Relaxed crystal structures

Ni5ZnSe (P4/mmm), relaxed in r2SCAN:
{"group": "P4/mmm", "cell": {"a": 3.582, "c": 6.556}, "sites": [["Zn", "1a", 0, 0, 0], ["Ni", "1c", 0.5, 0.5, 0], ["Ni", "4i", 0, 0.5, 0.2654], ["Se", "1d", 0.5, 0.5, 0.5]]}

Li5MgSe (P4/mmm), relaxed in r2SCAN:
{"group": "P4/mmm", "cell": {"a": 4.138, "c": 8.062}, "sites": [["Mg", "1a", 0, 0, 0], ["Li", "1c", 0.5, 0.5, 0], ["Li", "4i", 0, 0.5, 0.3117], ["Se", "1d", 0.5, 0.5, 0.5]]}

Li5AlSe (P4/mmm), relaxed in r2SCAN:
{"group": "P4/mmm", "cell": {"a": 4.044, "c": 7.552}, "sites": [["Al", "1a", 0, 0, 0], ["Li", "1c", 0.5, 0.5, 0], ["Li", "4i", 0, 0.5, 0.2985], ["Se", "1d", 0.5, 0.5, 0.5]]}

Li5PdSe (P4/mmm), relaxed in r2SCAN:
{"group": "P4/mmm", "cell": {"a": 4.193, "c": 6.389}, "sites": [["Pd", "1a", 0, 0, 0], ["Li", "1c", 0.5, 0.5, 0], ["Li", "4i", 0, 0.5, 0.2672], ["Se", "1d", 0.5, 0.5, 0.5]]}

Ca5MgSe (R3m), relaxed in r2SCAN:
{"group": "R3m", "cell": {"a": 4, "c": 55.512}, "sites": [["Se", "3a", 0, 0, 0], ["Ca", "3a", 0, 0, 0.6986], ["Ca", "3a", 0, 0, 0.4242], ["Mg", "3a", 0, 0, 0.1376], ["Ca", "3a", 0, 0, 0.8511], ["Ca", "3a", 0, 0, 0.5759], ["Ca", "3a", 0, 0, 0.3013]]}

SrCa5Se (R3m), relaxed in r2SCAN:
{"group": "R3m", "cell": {"a": 4.041, "c": 60.501}, "sites": [["Se", "3a", 0, 0, 0], ["Ca", "3a", 0, 0, 0.6962], ["Ca", "3a", 0, 0, 0.4171], ["Sr", "3a", 0, 0, 0.1403], ["Ca", "3a", 0, 0, 0.8632], ["Ca", "3a", 0, 0, 0.5828], ["Ca", "3a", 0, 0, 0.3039]]}

Ta5SeS (I4mm), relaxed in r2SCAN:
{"group": "I4mm", "cell": {"a": 3.333, "c": 23.156}, "sites": [["Ta", "2a", 0, 0, 0], ["Ta", "2a", 0, 0, 0.5697], ["Ta", "2a", 0, 0, 0.4306], ["Ta", "2a", 0, 0, 0.1407], ["Ta", "2a", 0, 0, 0.8577], ["Se", "2a", 0, 0, 0.6942], ["S", "2a", 0, 0, 0.3149]]}

Nb5SeS (I4mm), relaxed in r2SCAN:
{"group": "I4mm", "cell": {"a": 3.345, "c": 23.05}, "sites": [["Nb", "2a", 0, 0, 0], ["Nb", "2a", 0, 0, 0.5699], ["Nb", "2a", 0, 0, 0.4298], ["Nb", "2a", 0, 0, 0.1432], ["Nb", "2a", 0, 0, 0.8541], ["Se", "2a", 0, 0, 0.6949], ["S", "2a", 0, 0, 0.3141]]}

MgPt5Se (P4/mmm), relaxed in r2SCAN:
{"group": "P4/mmm", "cell": {"a": 3.945, "c": 7.298}, "sites": [["Mg", "1a", 0, 0, 0], ["Pt", "1c", 0.5, 0.5, 0], ["Pt", "4i", 0, 0.5, 0.2675], ["Se", "1d", 0.5, 0.5, 0.5]]}

LiPd5Se (P4/mmm), relaxed in r2SCAN:
{"group": "P4/mmm", "cell": {"a": 3.94, "c": 7.014}, "sites": [["Li", "1a", 0, 0, 0], ["Pd", "1c", 0.5, 0.5, 0], ["Pd", "4i", 0, 0.5, 0.2728], ["Se", "1d", 0.5, 0.5, 0.5]]}
